Relaxed point defects in SrAu2O4 (I41/a)

Each is one defect in a periodic cell, named by the atoms that it adds and removes. Nearby atoms may have rearranged, and its site needn't be the most stable one. Unless it was free, the lattice is the bulk crystal's, which may come from another functional.

O in place of one Au atom (Au19O41Sr10, charge -3), loosely relaxed in r2SCAN:
70
Lattice="0 0 -10.1894 9.3184 3.1061 -5.0947 3.1061 -9.3184 -5.0947" pbc="T T T"
O 11.314 -6.47 -18.44
Au 10.887 -4.687 -17.77
O 8.367 -6.373 -17.001
O 10.276 -2.843 -17.04
Sr 6.241 -7.703 -16.448
O 11.079 -5.519 -15.962
O 7.578 -3.686 -16.039
Au 9.346 -3.081 -15.275
Au 9.273 0.024 -15.285
Au 9.338 -6.199 -15.241
O 5.171 -8.515 -14.46
O 7.604 -6.803 -14.456
O 11.087 -2.469 -14.48
O 7.553 -0.676 -14.479
Sr 6.25 -4.672 -13.962
O 10.276 -6.08 -13.491
O 4.095 -5.992 -13.499
O 8.437 -3.365 -13.499
O 10.208 0.248 -13.525
Au 4.718 -7.74 -12.729
Au 4.646 -1.571 -12.728
Au 7.789 -1.631 -12.72
O 7.152 0.114 -11.953
O 7.164 -6.018 -11.909
O 5.283 -3.322 -11.948
Sr 9.25 1.62 -11.514
Sr 9.566 -4.885 -11.354
Sr 3.097 -4.676 -11.442
O 7.993 -2.594 -10.965
O 1.712 -2.5 -10.97
O 4.464 -0.622 -10.969
O 4.43 -6.825 -10.905
Au 6.196 -6.205 -10.151
Au 6.216 -3.117 -10.178
Au 6.233 -0.036 -10.184
O 8.015 0.566 -9.458
O 7.954 -5.589 -9.369
O 10.725 -3.768 -9.374
O 4.44 -3.659 -9.395
Sr 2.975 -1.422 -8.969
Sr 9.338 -1.6 -8.929
Sr 3.11 -7.776 -8.827
O 5.264 -6.355 -8.379
O 7.14 -2.897 -8.405
O 5.271 -0.217 -8.414
Au 1.533 -4.601 -7.635
Au 4.644 -4.597 -7.626
Au 7.769 -4.639 -7.612
Au 7.7 1.445 -7.636
Au 4.653 1.539 -7.608
O 4.007 -2.849 -6.855
O 8.362 -0.291 -6.871
O 2.146 -0.205 -6.863
O 2.159 -6.317 -6.837
O 3.106 -8.685 -6.492
Sr 6.187 -1.528 -6.35
O 4.871 -5.521 -5.854
O 1.323 -3.669 -5.875
O 4.794 0.569 -5.852
O 7.161 2.123 -5.897
Au 3.141 -6.226 -5.07
Au 3.085 -3.129 -5.084
Au 3.054 -0.037 -5.091
O 1.301 -0.696 -4.368
O 4.847 -2.535 -4.298
Sr 6.253 1.553 -3.798
O 2.165 -3.425 -3.325
O 4.003 0.161 -3.315
Au 1.53 -1.611 -2.59
O 1.264 0.258 -1.921

O in place of one Au atom (Au19O41Sr10, charge -2, atomic moments summing to 0.9 μB), loosely relaxed in r2SCAN:
70
Lattice="0 0 -10.1894 9.3184 3.1061 -5.0947 3.1061 -9.3184 -5.0947" pbc="T T T"
O 11.38 -6.456 -18.473
Au 10.888 -4.689 -17.799
O 10.256 -2.846 -17.058
O 8.37 -6.384 -17.02
Sr 6.246 -7.734 -16.505
O 7.57 -3.694 -16.055
O 11.084 -5.532 -15.997
Au 9.342 -6.193 -15.261
Au 9.329 -3.081 -15.292
Au 9.285 0.032 -15.276
O 5.21 -8.526 -14.468
O 7.607 -6.803 -14.482
O 11.077 -2.468 -14.507
O 7.555 -0.65 -14.492
Sr 6.232 -4.672 -13.995
O 4.072 -6.007 -13.522
O 10.282 -6.027 -13.504
O 8.42 -3.345 -13.51
O 10.233 0.203 -13.506
Au 4.706 -7.751 -12.744
Au 4.652 -1.554 -12.739
Au 7.779 -1.603 -12.732
Au 10.867 -1.546 -12.733
O 5.277 -3.311 -11.966
O 7.143 0.142 -11.967
O 7.135 -6.017 -11.932
Sr 3.096 -4.67 -11.469
Sr 9.272 1.607 -11.506
Sr 9.433 -4.787 -11.395
O 7.975 -2.556 -10.971
O 1.724 -2.502 -10.971
O 4.462 -0.628 -10.972
O 4.411 -6.828 -10.933
Au 6.178 -6.215 -10.17
Au 6.205 -3.114 -10.19
Au 6.228 -0.022 -10.196
O 8.002 0.575 -9.462
O 7.931 -5.597 -9.388
O 10.708 -3.766 -9.398
O 4.437 -3.687 -9.408
Sr 3.077 -7.728 -8.933
Sr 9.324 -1.586 -8.923
Sr 3.005 -1.461 -8.945
O 5.247 -6.398 -8.398
O 7.131 -2.903 -8.416
O 5.279 -0.207 -8.424
Au 7.712 1.501 -7.654
Au 4.641 -4.632 -7.64
Au 7.757 -4.648 -7.628
Au 4.655 1.547 -7.63
O 2.18 -6.41 -6.866
O 4.019 -2.882 -6.865
O 2.157 -0.201 -6.852
O 8.366 -0.226 -6.865
Sr 6.199 -1.529 -6.367
O 4.866 -5.564 -5.873
O 1.345 -3.716 -5.873
O 4.812 0.584 -5.868
O 7.307 2.295 -5.928
O 3.378 -9.179 -5.688
Au 3.127 -6.247 -5.091
Au 3.092 -3.102 -5.097
Au 3.075 -0.004 -5.082
O 4.849 -2.498 -4.32
O 1.318 -0.597 -4.294
Sr 6.285 1.59 -3.834
O 2.165 -3.324 -3.326
O 4.015 0.192 -3.308
Au 1.535 -1.571 -2.548
O 0.922 0.215 -1.806

Sr in place of one O atom (Au20O39Sr11, charge +2), loosely relaxed in r2SCAN:
70
Lattice="0 0 -10.1894 9.3184 3.1061 -5.0947 3.1061 -9.3184 -5.0947" pbc="T T T"
O 11.36 -6.379 -18.498
Au 10.778 -4.599 -17.787
O 8.436 -6.369 -17.046
O 10.189 -2.843 -17.027
O 7.543 -3.719 -16.06
O 11.033 -5.535 -16.029
Au 9.319 -6.18 -15.259
Au 9.268 -3.085 -15.262
Au 9.306 0.027 -15.237
Au 3.218 -9.227 -14.974
O 7.583 -6.773 -14.467
O 11 -2.451 -14.477
O 7.566 -0.662 -14.512
Sr 6.188 -4.679 -14.011
O 3.959 -6.057 -13.564
O 10.208 -6.011 -13.471
O 8.342 -3.325 -13.499
O 10.111 0.163 -13.402
Au 4.377 -7.877 -12.817
Au 4.703 -1.623 -12.792
Au 7.826 -7.732 -12.697
Au 7.741 -1.575 -12.723
Au 10.794 -1.586 -12.679
O 11.446 -3.343 -11.981
O 7.216 -5.996 -11.948
O 5.246 -3.34 -11.934
O 7.173 0.195 -11.949
Sr 3.044 -4.636 -11.474
Sr 9.317 -4.658 -11.404
Sr 9.255 1.559 -11.352
O 4.417 -6.798 -11.085
O 4.503 -0.569 -11.108
O 7.923 -2.491 -10.95
O 1.776 -2.413 -10.828
Au 6.13 -6.178 -10.306
Au 6.183 -3.105 -10.176
Au 6.208 0.004 -10.212
Sr 3.062 0.713 -9.824
O 7.853 -5.708 -9.351
O 4.444 -3.743 -9.388
O 10.613 -3.677 -9.385
O 7.92 0.613 -9.37
Sr 2.95 -7.758 -8.936
Sr 9.277 -1.528 -8.89
O 4.955 -6.334 -8.703
Sr 3.013 -2.009 -8.583
O 5.098 -0.19 -8.51
O 7.1 -2.908 -8.408
Au 4.617 -4.712 -7.639
Au 7.739 -4.643 -7.636
Au 7.798 1.582 -7.61
Sr 6.359 -7.508 -7.353
O 2.086 -0.261 -6.949
O 8.428 -0.15 -6.837
O 4.122 -3.026 -6.709
Sr 6.246 -1.566 -6.36
O 4.855 -5.806 -5.95
O 4.871 0.561 -5.93
O 7.694 2.534 -5.87
O 1.319 -3.733 -5.816
Au 3.105 -0.041 -5.179
Au 3.057 -6.259 -5.128
Au 3.068 -3.152 -5.01
O 4.854 -2.595 -4.307
O 1.405 -0.488 -4.178
Sr 6.348 1.525 -3.924
O 4.213 0.078 -3.524
O 2.063 -3.208 -3.27
Au 1.63 -1.443 -2.393
O 1.324 0.304 -1.369

Sr in place of one O atom (Au20O39Sr11, charge +1, atomic moments summing to 0.9 μB), loosely relaxed in r2SCAN:
70
Lattice="0 0 -10.1894 9.3184 3.1061 -5.0947 3.1061 -9.3184 -5.0947" pbc="T T T"
O 11.392 -6.403 -18.507
Au 10.812 -4.624 -17.791
O 8.455 -6.357 -17.046
O 10.191 -2.864 -17.031
O 7.54 -3.709 -16.054
O 11.055 -5.552 -16.026
Au 9.33 -6.168 -15.259
Au 9.274 -3.093 -15.262
Au 9.293 0.013 -15.259
Au 3.241 -9.272 -15.039
O 7.585 -6.73 -14.457
O 11.011 -2.477 -14.476
O 7.557 -0.676 -14.516
Sr 6.176 -4.669 -13.979
O 3.989 -6.028 -13.547
O 10.219 -6.009 -13.483
O 8.353 -3.33 -13.494
O 10.12 0.14 -13.43
Au 4.418 -7.869 -12.756
Au 4.688 -1.614 -12.773
Au 7.8 -7.706 -12.692
Au 7.739 -1.582 -12.725
Au 10.81 -1.601 -12.685
O 11.467 -3.352 -11.971
O 7.152 0.184 -11.963
O 7.181 -5.974 -11.92
O 5.226 -3.329 -11.909
Sr 3.038 -4.656 -11.478
Sr 9.337 -4.684 -11.398
Sr 9.261 1.56 -11.39
O 4.456 -0.55 -11.088
O 4.372 -6.711 -10.966
O 7.918 -2.5 -10.952
O 1.763 -2.441 -10.861
Au 6.118 -6.15 -10.25
Au 6.179 -3.097 -10.161
Au 6.186 0.013 -10.223
Sr 2.988 0.808 -9.827
O 4.443 -3.726 -9.36
O 10.639 -3.687 -9.38
O 7.923 0.597 -9.41
O 7.886 -5.691 -9.344
Sr 2.996 -7.765 -8.929
Sr 9.281 -1.54 -8.9
O 4.988 -6.318 -8.623
Sr 3 -1.967 -8.633
O 5.068 -0.156 -8.525
O 7.107 -2.898 -8.4
Au 4.628 -4.684 -7.604
Au 7.753 -4.634 -7.631
Au 7.746 1.556 -7.636
Sr 6.42 -7.526 -7.361
O 2.12 -0.304 -6.934
O 8.393 -0.172 -6.855
O 4.098 -2.985 -6.718
Sr 6.23 -1.558 -6.359
O 4.885 -5.789 -5.921
O 4.867 0.57 -5.937
O 7.544 2.472 -5.91
O 1.32 -3.739 -5.829
Au 3.118 -0.06 -5.186
Au 3.083 -6.255 -5.109
Au 3.063 -3.152 -5.015
O 4.846 -2.589 -4.293
O 1.408 -0.528 -4.212
Sr 6.366 1.538 -3.94
O 4.237 0.076 -3.533
O 2.058 -3.248 -3.282
Au 1.628 -1.47 -2.428
O 1.346 0.29 -1.447

Au in place of one Sr atom (Au21O40Sr9, charge +1), loosely relaxed in r2SCAN:
70
Lattice="0 0 -10.1894 9.3184 3.1061 -5.0947 3.1061 -9.3184 -5.0947" pbc="T T T"
O 11.457 -6.403 -18.637
Au 10.865 -4.641 -17.863
O 8.384 -6.402 -16.961
O 10.239 -2.913 -17.044
Sr 6.228 -7.769 -16.513
O 11.115 -5.587 -16.138
O 7.591 -3.678 -16.048
Au 3.11 -9.314 -15.279
Au 9.432 -6.152 -15.268
Au 9.351 -3.156 -15.258
Au 9.321 -0.017 -15.328
O 7.595 -0.637 -14.506
O 7.683 -6.739 -14.414
O 11.137 -2.693 -14.444
Sr 6.214 -4.645 -14.005
O 10.602 -5.861 -13.596
O 4.069 -6.03 -13.542
O 8.407 -3.336 -13.489
Au 4.669 -7.786 -12.765
Au 10.884 -1.613 -12.758
Au 7.809 -7.745 -12.688
Au 7.774 -1.573 -12.733
Au 4.65 -1.538 -12.733
O 5.255 -3.298 -11.973
O 7.168 0.187 -11.969
O 7.145 -6.024 -11.866
O 11.441 -3.318 -11.914
Sr 3.095 -4.699 -11.498
Sr 9.331 1.589 -11.5
Sr 9.302 -4.66 -11.418
O 4.415 -6.843 -11.04
O 1.748 -2.519 -11.044
O 7.928 -2.502 -10.956
O 4.495 -0.611 -10.953
Au 6.098 -6.275 -10.173
Au 6.178 -3.142 -10.194
Au 6.245 0.027 -10.193
O 4.414 -3.79 -9.45
O 10.648 -3.677 -9.415
O 1.773 0.57 -9.415
O 8.008 0.675 -9.45
O 7.849 -5.692 -9.322
Sr 3.138 -1.574 -8.931
Sr 9.283 -1.539 -8.933
Au 3.104 -7.768 -8.763
O 4.936 -6.575 -8.499
O 0.991 -2.975 -8.496
O 7.109 -2.962 -8.42
O 5.312 -0.153 -8.422
Au 4.573 -4.738 -7.684
Au 7.848 1.62 -7.68
Au 7.721 -4.686 -7.597
O 4.105 -2.966 -6.883
O 2.183 -0.197 -6.855
O 8.314 -0.153 -6.885
Sr 6.211 -1.555 -6.37
O 4.837 -5.629 -5.906
O 1.358 -3.703 -5.946
O 4.831 0.566 -5.857
O 7.588 2.519 -5.905
Au 3.099 -6.22 -5.092
Au 3.099 -3.089 -5.139
Au 3.068 0.047 -5.065
O 4.824 -2.474 -4.318
O 1.279 -0.411 -4.25
Sr 6.208 1.529 -3.81
O 2.115 -3.243 -3.405
O 4.011 0.224 -3.293
Au 1.542 -1.498 -2.569
O 0.986 0.203 -1.717

Sr in place of one Au atom (Au47O96Sr25, charge -1), relaxed in r2SCAN:
168
Lattice="6.2123 -6.2123 10.1894 -6.2123 6.2123 10.1894 -6.2123 -12.4245 0" pbc="T T T"
O -1.757 -3.786 0.778
Sr -3.088 -7.768 1.275
O -5.228 -9.108 1.776
O -1.13 -0.347 2.035
Au -4.576 -10.846 2.568
Au -1.548 -4.694 2.557
Au -1.554 1.487 2.638
O -2.171 -9.119 3.342
O -4.033 -6.413 3.327
O -2.177 -2.959 3.341
O -4.025 -12.616 3.353
Sr -6.206 -7.789 3.826
Sr -0.041 -1.534 3.862
O -1.349 -5.616 4.327
O -4.861 -3.731 4.315
O 1.354 -3.706 4.305
O -4.886 -9.939 4.362
O -1.394 0.674 4.449
Au -3.094 -12.43 5.115
Au -3.12 -9.324 5.111
Au -3.105 -6.218 5.099
Au -3.115 -3.121 5.103
Au 3.106 -3.105 5.095
Au -3.15 0.007 5.137
Au -3.107 3.107 5.095
O -4.849 -13.036 5.891
O -7.568 -8.707 5.877
O -1.359 -8.7 5.873
O -4.854 -6.829 5.878
O 1.349 -6.824 5.864
O -1.375 -2.493 5.895
O -4.903 -0.632 5.881
Sr -6.218 -10.865 6.398
Sr -0.007 -10.863 6.366
Sr -6.202 -4.653 6.367
Sr -0.006 -4.659 6.359
O -8.335 -6.02 6.824
O -2.154 -12.253 6.886
O -4.042 -9.521 6.883
O -2.173 -6.015 6.868
O -4.05 -3.297 6.874
O 2.163 -3.309 6.858
O -2.216 0.201 6.907
O -4.066 2.9 6.869
Au -7.752 -7.762 7.634
Au -4.656 -7.766 7.647
Au -1.568 -7.771 7.642
Au 1.52 -7.778 7.632
Au 1.557 -1.561 7.646
Au -7.755 -1.543 7.642
Au -4.663 -1.545 7.649
Au -1.546 -14.009 7.659
Au -1.569 -1.546 7.66
O -0.925 -15.761 8.448
O -5.276 -12.239 8.424
O 0.912 -12.207 8.42
O -7.157 -9.513 8.428
O -0.974 -9.53 8.412
O -5.26 -6.009 8.416
O 0.879 -6.031 8.408
O -7.1 -3.278 8.425
O -0.93 -3.297 8.421
O -5.277 0.213 8.418
Sr -3.113 -10.897 8.921
Sr -3.098 -4.651 8.915
Sr 3.059 -4.727 8.896
Sr -9.278 -4.641 8.912
Sr -3.143 1.622 8.918
O -1.75 -13.075 9.427
O -4.464 -8.708 9.413
O 1.687 -8.74 9.391
O 4.121 -6.962 9.354
O -7.927 -6.823 9.403
O -1.776 -6.842 9.413
O -4.417 -2.467 9.416
O 1.758 -2.505 9.411
O -7.955 -0.612 9.41
O -1.76 -0.586 9.415
O -4.568 3.946 9.428
Au 0.039 -15.535 10.205
Au -0.006 -12.43 10.194
Au -6.216 -9.317 10.19
Au -0.046 -9.341 10.179
Au -6.185 -6.198 10.187
Au -0.026 -6.226 10.191
Au -6.165 -3.083 10.199
Au 0.004 -3.107 10.189
Au -6.206 0.005 10.185
Au 0 0.001 10.189
Au -6.253 3.106 10.173
Sr -6.204 6.201 10.19
O -1.65 -16.361 10.954
O -4.452 -11.836 10.963
O 1.743 -11.814 10.969
O -1.794 -9.957 10.962
O -7.97 -9.918 10.967
O -4.435 -5.581 10.965
O 1.715 -5.601 10.977
O -10.327 -5.46 11.025
O -7.897 -3.684 10.988
O -1.748 -3.716 10.966
O -4.462 0.651 10.952
Sr -3.069 -14.046 11.461
Sr -3.114 -7.773 11.463
Sr 3.067 -7.781 11.466
Sr -9.265 -7.698 11.486
Sr -3.099 -1.527 11.458
O -5.289 3.338 11.929
O -0.935 -12.637 11.961
O -5.282 -9.126 11.957
O 0.89 -9.146 11.953
O -7.089 -6.393 11.971
O -0.951 -6.415 11.963
O -5.237 -2.894 11.967
O 0.944 -2.911 11.951
O -7.125 -0.219 11.959
O -0.936 -0.184 11.954
Au -7.769 -10.862 12.732
Au -4.642 -10.877 12.719
Au -1.548 -10.879 12.729
Au 1.544 -10.882 12.736
Au -4.643 -4.653 12.737
Au -1.556 -4.658 12.732
Au 1.54 -4.662 12.745
Au -7.731 -4.645 12.747
Au -4.666 1.586 12.719
O -2.148 -15.322 13.512
O -3.996 -12.624 13.471
O -8.374 -9.114 13.521
O -2.161 -9.127 13.504
O -4.038 -6.409 13.511
O -2.171 -2.903 13.495
O -4.058 -0.17 13.493
O 2.123 -6.403 13.555
Sr -6.204 -7.765 14.021
Sr -0.009 -7.771 14.011
Sr -6.205 -1.561 14.013
Sr 0.006 -1.559 13.981
O -1.308 -11.791 14.498
O -4.836 -9.931 14.483
O -7.561 -5.6 14.515
O -1.358 -5.595 14.5
O -4.854 -3.725 14.505
O 1.355 -3.717 14.503
O -1.363 0.613 14.488
Au -3.062 -12.43 15.242
Au -3.096 -9.303 15.275
Au -3.106 -6.207 15.28
Au -3.093 -3.1 15.268
Au -3.118 0.006 15.264
O -4.818 -13.097 15.929
O -1.327 -2.485 16.017
O -7.566 -8.716 16.074
O -1.35 -8.693 16.063
O -4.863 -6.808 16.052
Sr -6.173 -10.888 16.516
Sr -0.007 -4.636 16.552
O -4.034 -9.466 17.037
O -4.042 -3.306 17.036
O -2.186 0.191 17.026
O -2.179 -6.012 17.052
Au -4.659 -13.907 17.74
Au -4.664 -7.733 17.822
Au -1.635 -1.578 17.811
O -5.082 -12.071 18.341
O -0.986 -3.318 18.602
Sr -3.126 -4.658 19.103
O -4.457 -8.643 19.6
